Relaxed structures from a DFT study of C on O's site in a stack of monoclinic HfO2(001) between TaN(001) electrodes

They can include metastable forms and reference structures, such as a clean host or a free molecule. Learned potentials proposed many of the starting structures, and made any amorphous part.

A periodic cell (CHf60N65O119Ta65), relaxed in r2SCAN:
310
Lattice="11.465 0 0 0.1213 11.555 0 -0.4724 -0.1275 27.6599" pbc="T T T"
Ta 8.799 2.333 0.044
Ta 7.626 6.763 0.05
N 7.376 8.992 0.001
Ta 2.753 10.21 0.009
Ta 11.31 0.083 0.06
Ta 1.717 3.312 0.069
N 3.836 3.531 0.054
Ta 5.97 3.791 0.113
Ta 10.23 4.704 0.141
Ta 0.959 7.475 0.135
Ta 9.654 9.284 0.119
N 9.249 11.522 0.085
N 8.09 4.422 0.171
N 0.933 5.269 0.153
Ta 3.153 5.755 0.221
N 3.1 7.938 0.227
Ta 6.189 1.676 1.975
Ta 10.688 2.672 2.046
Ta 5.802 6.411 2.032
Ta 9.94 7.319 2.045
Ta 0.264 9.731 2.04
Ta 4.626 10.711 2.013
N 11.391 0.485 2.099
Ta 2.166 0.681 2.142
N 6.928 11.102 2.134
Ta 9.214 0.069 2.227
N 8.391 2.047 2.182
N 1.459 3.023 2.156
Ta 3.586 3.73 2.237
N 5.986 3.99 2.228
N 10.343 4.975 2.224
N 3.881 5.833 2.241
N 7.952 6.594 2.177
N 5.145 8.528 2.172
Ta 7.403 8.819 2.199
N 2.468 9.988 2.162
N 4.104 1.452 2.292
Ta 8.207 4.199 2.346
Ta 1.147 5.298 2.303
N 0.583 7.539 2.308
Ta 2.751 7.7 2.265
N 9.499 9.497 2.319
N 4.664 10.507 4.203
Ta 11.118 0.394 4.264
N 1.904 1.012 4.286
N 6.33 1.793 4.27
N 10.88 2.572 4.309
Ta 1.707 3.249 4.334
N 3.939 3.543 4.335
Ta 10.113 4.53 4.302
N 8.055 4.996 4.303
N 0.65 5.14 4.34
Ta 7.772 7.003 4.31
N 9.985 7.309 4.315
N 7.465 9.237 4.271
N 0.458 9.716 4.258
Ta 2.562 10.362 4.325
N 8.818 0.044 4.441
Ta 8.547 2.187 4.398
Ta 6.191 3.922 4.353
Ta 3.367 5.798 4.372
N 5.598 6.231 4.352
N 3.009 8.041 4.399
Ta 5.351 8.4 4.364
Ta 9.737 9.584 4.415
Ta 4.205 1.184 4.481
Ta 0.76 7.315 4.467
Ta 6.704 11.203 4.468
Ta 8.162 4.274 6.289
N -0.04 0.633 6.431
Ta 2.249 0.796 6.446
Ta 3.543 3.852 6.439
N 10.331 4.691 6.427
Ta 1.031 5.181 6.433
N 8.005 6.661 6.444
Ta 7.258 8.776 6.364
Ta 0.195 10.022 6.443
N 1.452 3.016 6.501
N 5.974 4.011 6.526
N 3.791 5.978 6.54
Ta 10.133 6.884 6.512
Ta 2.685 7.776 6.503
N 0.558 7.971 6.492
N 5.004 8.445 6.502
N 9.501 9.318 6.526
N 2.483 10.102 6.473
Ta 4.704 10.61 6.478
N 7.055 10.996 6.549
Ta 6.244 1.573 6.56
N 4.123 1.859 6.556
N 8.365 2.173 6.628
Ta 10.592 2.533 6.562
Ta 5.813 6.324 6.638
Ta 9.063 0.028 6.659
Ta 4.274 0.895 8.536
N 8.143 4.402 8.513
Ta 2.995 5.784 8.531
Ta 0.584 7.222 8.511
Ta 11.095 0.427 8.574
N 2.018 0.878 8.558
N 3.792 3.744 8.585
Ta 6.053 4.193 8.647
Ta 10.175 4.919 8.56
Ta 5.414 8.345 8.581
N 7.389 8.82 8.577
Ta 9.562 9.422 8.628
N 0.094 9.705 8.632
Ta 2.046 10.307 8.561
N 4.758 10.368 8.587
Ta 6.921 11.088 8.637
N 0.919 5.106 8.728
Ta 7.706 6.58 8.655
N 9.884 7.114 8.665
N 2.639 8.083 8.741
N 6.279 1.741 8.797
Ta 8.49 1.922 8.751
N 10.591 2.703 8.795
Ta 1.798 3.191 8.765
N 5.437 6.196 8.932
N 9.077 11.474 9.005
O 11.203 0.976 10.568
O 10.13 4.946 10.583
O 5.109 8.243 10.618
O 1.745 10.149 10.617
O 4.162 0.124 10.658
O 6.316 4.179 10.712
O 3.143 6.128 10.686
O 0.446 7.368 10.651
O 9.456 8.868 10.653
O 6.858 10.697 10.653
C 1.872 2.883 10.752
O 7.69 6.643 10.841
Hf 2.304 8.103 10.838
Hf 10.895 3.054 11.074
Hf 5.727 6.182 11.15
Hf 9.968 6.881 11.448
Hf 3.349 1.619 11.635
Hf 5.083 10.051 11.597
Hf 7.22 2.57 11.703
Hf 8.435 10.095 11.804
Hf 2.468 4.632 11.921
Hf 0.564 11.304 11.914
O 5.241 2.2 12.178
O 0.483 4.489 12.31
O 3.36 9.042 12.316
O 10.014 11.138 12.309
O 9.24 2.788 12.588
O 4.478 5.021 12.687
O 2.19 0.433 12.809
O 6.731 9.659 12.926
O 7.573 0.667 12.984
O 9.715 5.573 13.131
O 5.679 7.178 13.06
O 9.03 8.441 13.199
O 0.871 9.7 13.189
O 3.014 2.976 13.27
O -0.037 1.332 13.419
O 6.943 3.697 13.436
O 2.212 6.053 13.5
O 4.64 10.913 13.453
Hf 9.436 0.973 13.922
Hf 4.96 3.299 13.993
Hf 0.171 5.626 13.976
Hf 2.753 10.115 14.025
Hf 7.213 7.914 14.123
Hf 8.664 4.304 14.319
Hf 4.056 6.516 14.299
Hf 10.885 8.808 14.303
Hf 6.399 11.281 14.433
Hf 1.628 1.938 14.474
O 7.73 6.092 14.808
O 3.293 8.368 14.844
O 9.982 10.686 14.78
O 5.45 1.547 14.891
O 0.793 3.754 14.865
O 9.512 2.581 15.328
O 4.974 4.908 15.344
O 2.603 0.269 15.403
O 0.364 7.24 15.354
O 7.261 9.55 15.414
O 7.955 0.535 15.654
O 10.289 5.123 15.67
O 5.765 7.457 15.708
O 1.258 9.729 15.679
O 3.417 2.817 15.771
O 9.763 8.497 16.114
O 0.607 1.601 16.25
O 7.52 3.926 16.173
O 2.975 6.203 16.158
O 5.275 10.871 16.189
Hf 11.193 3.44 16.622
Hf 6.625 5.731 16.613
Hf 2.086 8.031 16.578
Hf 8.986 10.386 16.585
Hf 4.292 1.153 16.662
Hf 8.013 2.16 17.024
Hf 10.337 6.757 17.004
Hf 5.809 9.087 17.042
Hf 1.279 11.34 17.025
Hf 3.452 4.458 17.052
O 8.347 6.396 17.441
O 10.726 11.087 17.374
O 6.037 1.764 17.524
O 1.468 4.076 17.495
O 3.81 8.721 17.451
O 0.772 7.02 17.948
O 3.017 0.104 18.018
O 9.906 2.396 18.012
O 5.353 4.72 18.017
O 7.687 9.348 17.971
O 1.529 9.477 18.236
O 8.326 0.265 18.256
O 10.649 4.852 18.286
O 6.098 7.176 18.34
O 3.784 2.574 18.394
O 9.982 7.71 18.846
O 0.774 0.828 18.931
O 7.66 3.202 18.882
O 3.088 5.512 18.861
O 5.429 10.164 18.853
Hf 10.234 0.516 19.218
Hf 7.986 7.434 19.249
Hf 3.427 9.787 19.201
Hf 5.666 2.858 19.325
Hf 1.074 5.175 19.264
Hf 0.267 8.445 19.587
Hf 7.165 10.842 19.605
Hf 2.48 1.606 19.726
Hf 9.415 3.839 19.674
Hf 4.824 6.135 19.698
O 10.606 10.144 19.84
O 8.49 5.64 20.118
O 3.988 7.987 20.084
O 6.231 1.132 20.228
O 1.592 3.439 20.207
O 1.199 6.816 20.529
O 8.001 9.136 20.503
O 3.412 -0.094 20.608
O 10.299 2.16 20.668
O 5.721 4.476 20.679
O 1.965 9.379 20.751
O 8.729 0.119 20.859
O 11 4.747 20.907
O 6.539 7.001 21.018
O 4.21 2.461 21.084
O 3.646 5.771 21.506
O 10.696 8.115 21.511
O 6.116 10.553 21.481
O 1.512 1.327 21.559
O 8.275 3.447 21.623
Hf 9.721 9.865 21.741
Hf 2.759 7.625 21.769
Hf 0.441 3.074 21.934
Hf 7.404 5.255 21.909
Hf 5.125 0.817 22.031
O 0.051 10.85 22.143
Hf 2.138 10.987 22.125
Hf 6.459 8.745 22.158
Hf 8.725 1.582 22.266
Hf 10.835 6.282 22.438
Hf 4.219 4.131 22.495
O 4.528 8.175 22.753
O 8.898 6.008 22.998
O 8.321 8.903 22.984
O 6.845 1.366 23.094
O 2.264 3.419 23.078
O 1.5 6.692 23.2
O 2.287 9.12 23.245
O 4.005 11.183 23.203
O 5.926 5.04 23.299
O 10.452 2.013 23.36
O -0.005 4.506 23.391
O 9.183 11.294 23.429
O 4.547 2.22 23.736
Hf -0.382 -0.06 24.081
O 1.584 0.432 24.054
O 6.165 9.46 24.087
O 10.815 7.1 24.312
O 3.59 5.079 24.371
Hf 4.114 9.385 24.402
O -0.297 9.636 24.513
Hf 1.597 5.028 24.567
Hf 7.973 10.111 24.645
Hf 2.73 1.878 24.708
Hf 1.065 8.271 24.708
Hf 6.133 1.844 25.211
Hf 5.314 5.786 25.326
Hf 9.218 6.705 25.439
Hf 10.201 2.751 25.501
O 1.228 3.125 25.527
O 8.226 2.258 25.554
O 7.223 6.412 25.567
O 4.589 7.768 25.559
O 6.785 11.41 25.61
O 5.719 3.786 25.726
O 9.848 4.748 25.683
O 8.918 8.809 25.718
O 2.434 9.526 25.663
O 10.64 0.682 25.812
O 1.47 6.574 25.904
N 0.026 9.431 27.44
N 4.366 10.414 27.421
N 6.089 1.644 27.458
N 5.016 5.857 27.506
N 9.469 6.855 27.549
N 1.555 0.68 27.632
Ta 3.801 1.156 27.595
N 10.55 2.54 27.559
Ta 6.294 11.076 27.648
Ta 4.837 8.101 27.657

A periodic cell (CHf60N65O119Ta65), relaxed in r2SCAN:
310
Lattice="11.465 0 0 0.1213 11.555 0 -0.4724 -0.1275 27.6599" pbc="T T T"
Ta 7.621 6.764 0.046
Ta 2.722 10.22 0.018
Ta 11.298 0.092 0.061
Ta 8.792 2.338 0.052
Ta 1.703 3.292 0.079
N 3.816 3.536 0.068
Ta 5.947 3.792 0.113
Ta 10.226 4.702 0.141
N 0.929 5.262 0.148
Ta 0.961 7.466 0.13
Ta 9.655 9.296 0.114
N 9.244 11.527 0.089
N 8.081 4.424 0.178
Ta 3.147 5.749 0.227
N 3.094 7.944 0.22
Ta 6.17 1.67 1.987
Ta 5.79 6.416 2.024
Ta 9.92 7.319 2.042
Ta 0.26 9.731 2.031
Ta 4.61 10.717 2.03
N 11.383 0.481 2.105
Ta 2.151 0.689 2.144
Ta 10.684 2.673 2.055
N 6.918 11.103 2.133
Ta 9.204 0.094 2.232
N 8.365 2.057 2.19
N 1.448 3.015 2.17
N 5.978 3.982 2.229
N 10.331 4.972 2.224
N 3.874 5.833 2.236
N 7.936 6.588 2.175
N 5.141 8.534 2.168
Ta 7.398 8.817 2.187
N 2.46 9.988 2.17
N 4.088 1.443 2.314
Ta 3.569 3.732 2.262
Ta 1.137 5.288 2.301
N 0.568 7.534 2.297
Ta 2.742 7.697 2.257
N 9.493 9.512 2.307
Ta 8.195 4.205 2.354
N 0.438 9.727 4.241
N 4.658 10.525 4.213
Ta 11.103 0.405 4.268
N 1.894 0.999 4.325
N 6.32 1.787 4.293
N 10.895 2.585 4.314
Ta 10.1 4.54 4.301
N 8.04 4.992 4.314
N 0.642 5.128 4.336
N 5.583 6.231 4.348
Ta 7.749 7 4.306
N 9.968 7.309 4.294
N 7.455 9.234 4.255
Ta 2.555 10.362 4.321
N 8.808 0.048 4.45
Ta 8.551 2.199 4.418
Ta 1.685 3.24 4.355
N 3.932 3.541 4.356
Ta 6.184 3.909 4.363
Ta 3.356 5.804 4.364
Ta 0.748 7.302 4.441
N 2.995 8.043 4.388
Ta 5.339 8.4 4.363
Ta 9.723 9.592 4.395
Ta 6.698 11.2 4.449
Ta 4.174 1.206 4.531
Ta 8.149 4.283 6.307
Ta 3.506 3.877 6.445
N 10.308 4.709 6.445
Ta 1.01 5.194 6.442
N 7.984 6.669 6.441
N 0.543 7.983 6.438
Ta 7.24 8.79 6.351
Ta 0.161 10.029 6.42
N 2.473 10.078 6.447
N -0.071 0.624 6.452
Ta 2.233 0.773 6.49
N 5.967 4.009 6.54
N 3.762 5.994 6.544
Ta 10.122 6.912 6.481
Ta 2.663 7.794 6.489
N 4.998 8.439 6.494
N 9.482 9.316 6.504
Ta 4.701 10.611 6.481
N 7.042 10.998 6.529
Ta 6.203 1.558 6.593
N 4.101 1.878 6.634
N 8.357 2.172 6.629
Ta 10.616 2.554 6.565
N 1.449 3.027 6.573
Ta 5.787 6.306 6.636
Ta 9.038 0.028 6.67
N 8.158 4.424 8.492
Ta 2.893 5.823 8.519
Ta 0.526 7.347 8.505
Ta 2.026 10.213 8.53
Ta 10.976 0.463 8.58
N 1.9 0.725 8.619
Ta 4.298 0.838 8.644
N 3.791 3.903 8.574
Ta 10.333 4.986 8.574
Ta 7.673 6.554 8.643
N 9.838 7.127 8.627
Ta 5.4 8.307 8.579
N 7.376 8.819 8.557
Ta 9.514 9.377 8.615
N 0.058 9.73 8.616
N 4.8 10.331 8.567
Ta 6.958 11.052 8.63
Ta 8.442 1.954 8.746
Ta 6.032 4.222 8.661
N 0.922 5.167 8.701
N 6.253 1.715 8.839
N 10.522 2.697 8.781
N 2.659 8.087 8.752
Ta 2.126 2.76 8.906
N 5.435 6.193 8.941
N 9.052 11.482 9.048
O 11.156 0.991 10.577
O 10.11 4.98 10.578
O 0.395 7.427 10.639
O 5.111 8.216 10.621
O 9.43 8.857 10.64
O 1.71 10.136 10.603
O 6.857 10.66 10.65
O 4.172 0.02 10.69
O 6.306 4.181 10.714
O 3.067 6.127 10.684
C 1.78 2.882 10.818
O 7.689 6.641 10.847
Hf 2.268 8.106 10.858
Hf 10.896 3.087 11.034
Hf 5.741 6.186 11.161
Hf 9.959 6.892 11.474
Hf 3.406 1.617 11.556
Hf 5.108 9.99 11.64
Hf 7.236 2.576 11.706
Hf 8.449 10.105 11.799
Hf 2.455 4.639 11.942
Hf 0.585 11.325 11.902
O 5.267 2.182 12.173
O 0.465 4.567 12.284
O 3.349 9.025 12.319
O 10.032 11.131 12.314
O 9.259 2.791 12.578
O 4.487 5.046 12.683
O 2.224 0.435 12.775
O 6.772 9.668 12.945
O 7.587 0.675 12.976
O 9.706 5.583 13.145
O 5.692 7.207 13.069
O 3.04 2.978 13.241
O 9.05 8.435 13.195
O 0.87 9.717 13.183
O -0.017 1.304 13.446
O 6.95 3.711 13.428
O 2.221 6.046 13.523
O 4.657 10.865 13.489
Hf 9.453 0.973 13.917
Hf 4.963 3.303 13.985
Hf 0.172 5.637 13.983
Hf 2.751 10.123 14.022
Hf 7.234 7.919 14.136
Hf 8.669 4.306 14.323
Hf 4.068 6.528 14.305
Hf 10.898 8.821 14.307
Hf 1.656 1.936 14.447
Hf 6.414 11.287 14.441
O 0.793 3.747 14.838
O 7.734 6.094 14.818
O 3.29 8.374 14.846
O 9.978 10.686 14.784
O 5.456 1.552 14.884
O 9.519 2.582 15.325
O 4.981 4.911 15.342
O 2.616 0.271 15.395
O 0.37 7.249 15.359
O 7.269 9.552 15.426
O 7.962 0.54 15.657
O 10.299 5.125 15.672
O 5.771 7.461 15.714
O 1.258 9.738 15.676
O 3.426 2.825 15.757
O 9.766 8.499 16.118
O 0.632 1.609 16.243
O 7.526 3.929 16.175
O 2.991 6.214 16.167
O 5.299 10.887 16.206
Hf 11.207 3.436 16.609
Hf 6.629 5.734 16.617
Hf 2.09 8.039 16.578
Hf 8.991 10.389 16.59
Hf 4.298 1.16 16.659
Hf 8.021 2.163 17.023
Hf 3.46 4.463 17.047
Hf 10.342 6.759 17.007
Hf 5.814 9.094 17.047
Hf 1.285 11.35 17.02
O 8.351 6.399 17.446
O 3.814 8.733 17.45
O 10.732 11.097 17.373
O 6.042 1.775 17.521
O 1.474 4.088 17.483
O 0.776 7.025 17.949
O 3.023 0.11 18.015
O 9.914 2.4 18.008
O 5.357 4.723 18.019
O 7.693 9.351 17.979
O 1.532 9.482 18.235
O 8.33 0.269 18.258
O 10.654 4.854 18.284
O 6.101 7.179 18.344
O 3.787 2.58 18.389
O 9.985 7.712 18.849
O 0.778 0.832 18.93
O 7.666 3.205 18.884
O 3.092 5.512 18.862
O 5.433 10.164 18.862
Hf 10.238 0.52 19.218
Hf 3.429 9.792 19.2
Hf 5.67 2.862 19.322
Hf 1.078 5.181 19.259
Hf 7.989 7.438 19.251
Hf 0.27 8.45 19.586
Hf 7.169 10.846 19.608
Hf 2.485 1.611 19.723
Hf 9.42 3.845 19.669
Hf 4.826 6.139 19.698
O 10.605 10.147 19.839
O 8.492 5.643 20.121
O 3.984 7.988 20.082
O 6.233 1.137 20.229
O 1.592 3.443 20.203
O 1.199 6.819 20.529
O 8.003 9.139 20.509
O 3.414 -0.089 20.608
O 10.3 2.166 20.668
O 5.722 4.479 20.681
O 1.965 9.385 20.752
O 8.731 0.123 20.861
O 11.001 4.753 20.905
O 6.54 7.004 21.02
O 4.21 2.465 21.082
O 3.645 5.775 21.508
O 10.698 8.12 21.514
O 6.118 10.559 21.485
O 1.513 1.331 21.556
O 8.274 3.45 21.625
Hf 9.719 9.867 21.742
Hf 2.757 7.628 21.767
Hf 0.438 3.077 21.928
Hf 7.405 5.258 21.909
Hf 5.125 0.821 22.03
O 0.049 10.859 22.14
Hf 2.136 10.993 22.122
Hf 6.459 8.749 22.159
Hf 8.721 1.587 22.267
Hf 10.835 6.286 22.437
Hf 4.22 4.134 22.493
O 4.526 8.181 22.75
O 8.897 6.013 23
O 8.318 8.907 22.988
O 6.842 1.368 23.1
O 2.263 3.417 23.079
O 1.498 6.696 23.199
O 2.284 9.123 23.246
O 4.002 11.19 23.205
O 5.925 5.043 23.301
O 10.446 2.017 23.363
O -0.006 4.508 23.385
O 9.179 11.296 23.431
O 4.547 2.225 23.736
Hf -0.386 -0.055 24.078
O 1.58 0.44 24.052
O 6.159 9.467 24.087
O 10.816 7.099 24.315
O 3.586 5.077 24.372
Hf 4.108 9.389 24.397
O -0.301 9.638 24.503
Hf 1.591 5.032 24.561
Hf 7.967 10.116 24.646
Hf 2.725 1.888 24.7
Hf 1.063 8.276 24.712
Hf 6.126 1.846 25.214
Hf 5.31 5.789 25.322
Hf 9.215 6.706 25.437
Hf 10.189 2.749 25.509
O 1.229 3.131 25.531
O 8.216 2.257 25.561
O 7.218 6.415 25.565
O 4.581 7.77 25.553
O 6.774 11.412 25.618
O 5.715 3.789 25.733
O 9.84 4.748 25.683
O 8.914 8.813 25.716
O 2.43 9.537 25.667
O 10.638 0.681 25.812
O 1.47 6.57 25.901
N 0.016 9.424 27.428
N 4.341 10.43 27.448
N 6.085 1.65 27.473
N 5.008 5.856 27.501
N 9.459 6.853 27.548
N 1.551 0.708 27.636
Ta 3.8 1.181 27.597
N 10.54 2.526 27.57
Ta 6.275 11.08 27.649
Ta 4.819 8.098 27.652
N 6.886 8.871 27.654

A periodic cell (CHf60N65O119Ta65), relaxed in r2SCAN:
310
Lattice="11.465 0 0 0.1213 11.555 0 -0.4724 -0.1275 27.6599" pbc="T T T"
Ta 8.797 2.337 0.045
Ta 7.625 6.772 0.048
Ta 5.31 8.228 0.002
N 7.377 8.99 0.026
Ta 2.695 10.195 0.032
Ta 11.338 0.103 0.083
Ta 1.724 3.271 0.075
N 3.843 3.55 0.05
Ta 5.978 3.804 0.104
Ta 10.248 4.696 0.137
N 0.939 5.255 0.148
Ta 0.943 7.467 0.14
Ta 9.674 9.302 0.115
N 9.241 11.513 0.1
N 8.102 4.43 0.166
Ta 3.137 5.75 0.226
N 3.087 7.941 0.236
Ta 6.196 1.674 1.974
Ta 5.81 6.412 2.029
Ta 9.968 7.33 2.038
Ta 4.605 10.723 2.037
Ta 2.144 0.692 2.135
Ta 10.695 2.681 2.052
Ta 0.286 9.768 2.05
N 6.906 11.098 2.141
Ta 9.246 0.043 2.207
N 11.384 0.52 2.179
N 8.408 2.034 2.174
N 1.471 3.026 2.18
Ta 3.596 3.73 2.236
N 6 3.991 2.216
N 10.354 4.989 2.227
N 3.89 5.83 2.233
N 7.97 6.621 2.168
N 5.134 8.531 2.176
Ta 7.374 8.83 2.22
N 2.474 9.98 2.186
N 4.101 1.461 2.292
Ta 8.226 4.199 2.337
Ta 1.149 5.292 2.298
N 0.602 7.57 2.31
Ta 2.762 7.689 2.275
N 9.505 9.485 2.318
N 6.351 1.811 4.248
N 4.668 10.5 4.231
N 1.962 0.996 4.335
N 10.919 2.581 4.316
N 3.954 3.548 4.325
Ta 6.213 3.929 4.342
Ta 10.132 4.529 4.304
N 8.076 4.999 4.285
N 0.659 5.153 4.343
N 5.609 6.225 4.347
Ta 7.779 7.006 4.298
N 9.999 7.294 4.344
N 7.468 9.239 4.288
N 0.454 9.745 4.27
Ta 2.566 10.36 4.328
N 8.789 0.034 4.394
Ta 11.145 0.412 4.388
Ta 8.563 2.176 4.378
Ta 1.722 3.264 4.353
Ta 3.375 5.799 4.368
N 3.011 8.036 4.403
Ta 5.356 8.4 4.361
Ta 9.743 9.59 4.425
Ta 4.238 1.189 4.49
Ta 0.758 7.316 4.46
Ta 6.704 11.224 4.454
Ta 8.186 4.289 6.276
Ta 3.58 3.868 6.428
N 10.365 4.637 6.427
Ta 1.038 5.234 6.43
N 8.005 6.639 6.442
Ta 7.274 8.762 6.362
Ta 0.154 10.02 6.447
N 2.49 10.086 6.431
N 0.236 0.637 6.495
Ta 2.351 0.772 6.52
Ta 6.32 1.614 6.537
Ta 10.615 2.43 6.522
N 1.483 3.059 6.509
N 6 4.029 6.504
N 3.799 5.986 6.538
Ta 2.702 7.795 6.516
N 0.575 7.97 6.479
N 4.998 8.437 6.521
N 9.485 9.253 6.543
Ta 4.768 10.6 6.488
N 7.031 10.968 6.538
Ta 8.98 -0.001 6.596
N 4.195 1.89 6.551
N 8.4 2.202 6.623
Ta 5.812 6.34 6.621
Ta 10.112 6.905 6.56
Ta 11.107 0.388 8.516
Ta 4.413 0.95 8.54
N 8.15 4.399 8.503
Ta 10.163 4.887 8.517
Ta 3.026 5.812 8.542
Ta 0.575 7.274 8.524
Ta 2.113 10.246 8.528
N 2.163 0.917 8.621
N 3.833 3.777 8.581
Ta 6.047 4.232 8.626
Ta 7.684 6.588 8.618
Ta 5.421 8.375 8.605
N 7.393 8.835 8.582
Ta 9.583 9.492 8.619
N 0.136 9.68 8.642
Ta 6.893 11.087 8.634
Ta 8.524 1.911 8.731
Ta 1.776 3.353 8.665
N 0.898 5.205 8.727
N 4.74 10.385 8.653
N 6.377 1.781 8.784
N 10.657 2.648 8.767
N 9.877 7.043 8.807
N 2.658 8.086 8.755
N 5.432 6.244 8.918
N 9.078 11.483 8.984
O 0.03 0.844 10.589
C 1.698 2.961 10.649
O 10.107 4.836 10.576
O 5.158 8.304 10.638
O 1.778 10.294 10.643
O 4.201 0.353 10.719
Hf 2.314 0.967 10.702
O 6.318 4.254 10.691
O 3.185 6.149 10.706
O 9.435 8.939 10.663
O 6.839 10.768 10.654
O 0.414 7.39 10.791
Hf 2.3 8.092 10.841
O 7.706 6.64 10.857
Hf 10.95 2.992 11.033
Hf 9.803 6.785 11.082
Hf 5.655 6.208 11.159
Hf 5.04 10.181 11.569
Hf 7.249 2.714 11.716
Hf 8.364 10.137 11.803
Hf 2.499 4.492 11.88
Hf 0.361 11.125 12.11
O 5.479 2.166 12.251
O 0.508 4.397 12.341
O 3.355 9.083 12.266
O 9.873 11.252 12.328
O 4.493 5.026 12.637
O 9.27 2.885 12.699
O 2.05 0.309 12.8
O 6.699 9.658 12.904
O 7.578 0.66 13.079
O 9.959 5.862 13.101
O 5.676 7.169 13.067
O 0.781 9.428 13.143
O 2.986 3.008 13.251
O 9.087 8.556 13.304
O -0.078 1.288 13.43
O 6.986 3.876 13.42
O 2.206 6.062 13.415
O 4.625 10.87 13.497
Hf 4.962 3.221 13.827
Hf 9.388 1.071 13.982
Hf 0.32 5.474 14.021
Hf 2.749 10.102 13.991
Hf 7.197 7.962 14.124
Hf 8.722 4.4 14.294
Hf 4.058 6.476 14.274
Hf 1.704 1.879 14.391
Hf 6.374 11.321 14.444
Hf 10.768 8.946 14.482
O 7.812 6.178 14.797
O 3.261 8.339 14.807
O 5.439 1.566 14.934
O 0.79 3.709 14.859
O 10.066 10.784 14.879
O 0.279 7.254 15.242
O 4.952 4.892 15.324
O 2.613 0.233 15.384
O 9.5 2.636 15.365
O 7.275 9.586 15.424
O 1.204 9.741 15.648
O 7.958 0.574 15.7
O 10.326 5.101 15.674
O 5.765 7.475 15.687
O 3.33 2.772 15.792
O 7.551 3.982 16.131
O 2.9 6.174 16.099
O 0.608 1.584 16.207
O 5.284 10.889 16.225
O 9.778 8.572 16.255
Hf 2.071 8.03 16.538
Hf 11.195 3.399 16.637
Hf 6.604 5.739 16.587
Hf 4.28 1.171 16.672
Hf 8.939 10.462 16.674
Hf 7.993 2.222 17.037
Hf 3.449 4.441 17.011
Hf 10.312 6.735 17.005
Hf 5.793 9.101 17.048
Hf 1.26 11.36 17.019
O 8.326 6.405 17.441
O 3.784 8.723 17.421
O 10.711 11.116 17.417
O 6.031 1.802 17.53
O 1.457 4.073 17.486
O 0.748 7.023 17.889
O 2.993 0.114 18.015
O 9.896 2.4 18.03
O 5.349 4.733 17.992
O 7.668 9.376 17.992
O 1.51 9.476 18.213
O 8.308 0.291 18.293
O 10.637 4.857 18.285
O 6.083 7.191 18.329
O 3.781 2.59 18.4
O 3.082 5.524 18.82
O 0.763 0.853 18.931
O 7.65 3.241 18.879
O 9.972 7.672 18.872
O 5.407 10.158 18.864
Hf 1.075 5.182 19.246
Hf 3.399 9.795 19.191
Hf 10.228 0.528 19.253
Hf 5.655 2.873 19.332
Hf 7.97 7.436 19.259
Hf 0.248 8.451 19.57
Hf 7.139 10.85 19.632
Hf 2.473 1.62 19.728
Hf 9.411 3.856 19.687
Hf 4.803 6.147 19.679
O 10.581 10.141 19.845
O 8.476 5.648 20.126
O 3.965 7.994 20.068
O 6.217 1.146 20.234
O 1.585 3.457 20.205
O 1.206 6.835 20.484
O 7.99 9.141 20.514
O 3.398 -0.086 20.602
O 10.289 2.177 20.684
O 5.705 4.496 20.667
O 1.946 9.395 20.741
O 8.719 0.126 20.88
O 10.993 4.764 20.905
O 6.524 7.012 21.012
O 4.199 2.475 21.088
O 3.624 5.779 21.489
O 10.703 8.121 21.518
O 6.104 10.565 21.494
O 1.509 1.344 21.558
O 8.255 3.453 21.626
Hf 2.74 7.635 21.759
Hf 9.716 9.864 21.757
Hf 0.433 3.089 21.937
Hf 7.38 5.261 21.909
Hf 5.109 0.832 22.042
O 0.036 10.884 22.128
Hf 2.124 11 22.121
Hf 6.447 8.751 22.165
Hf 8.712 1.59 22.285
Hf 10.804 6.287 22.446
Hf 4.196 4.147 22.498
O 4.51 8.185 22.745
O 8.873 6.014 23
O 8.309 8.906 22.992
O 6.83 1.374 23.101
O 2.25 3.432 23.08
O 1.483 6.703 23.188
O 2.271 9.131 23.238
O 3.993 11.189 23.202
O 5.903 5.054 23.294
O 10.444 2.019 23.369
O -0.019 4.516 23.386
O 9.167 11.302 23.443
O 4.532 2.227 23.738
Hf -0.392 -0.05 24.081
O 1.574 0.442 24.052
O 6.15 9.461 24.091
O 10.802 7.095 24.319
O 3.572 5.092 24.375
Hf 4.094 9.39 24.401
O 11.139 9.63 24.46
Hf 1.576 5.04 24.568
Hf 2.719 1.887 24.717
Hf 1.048 8.282 24.701
Hf 7.961 10.113 24.655
Hf 6.122 1.845 25.218
Hf 5.301 5.797 25.333
Hf 9.209 6.696 25.449
Hf 10.199 2.739 25.522
O 1.219 3.133 25.526
O 8.221 2.248 25.559
O 7.213 6.418 25.565
O 4.577 7.781 25.561
O 6.764 11.405 25.617
O 5.721 3.794 25.717
O 9.848 4.742 25.678
O 8.909 8.809 25.725
O 2.409 9.533 25.666
O 10.639 0.664 25.82
O 1.45 6.584 25.9
N 0.005 9.416 27.427
N 6.098 1.656 27.459
N 5.018 5.86 27.505
N 9.48 6.853 27.548
N 4.322 10.419 27.469
N 1.556 0.742 27.628
Ta 3.806 1.186 27.603
N 10.552 2.509 27.579
Ta 6.264 11.091 27.656
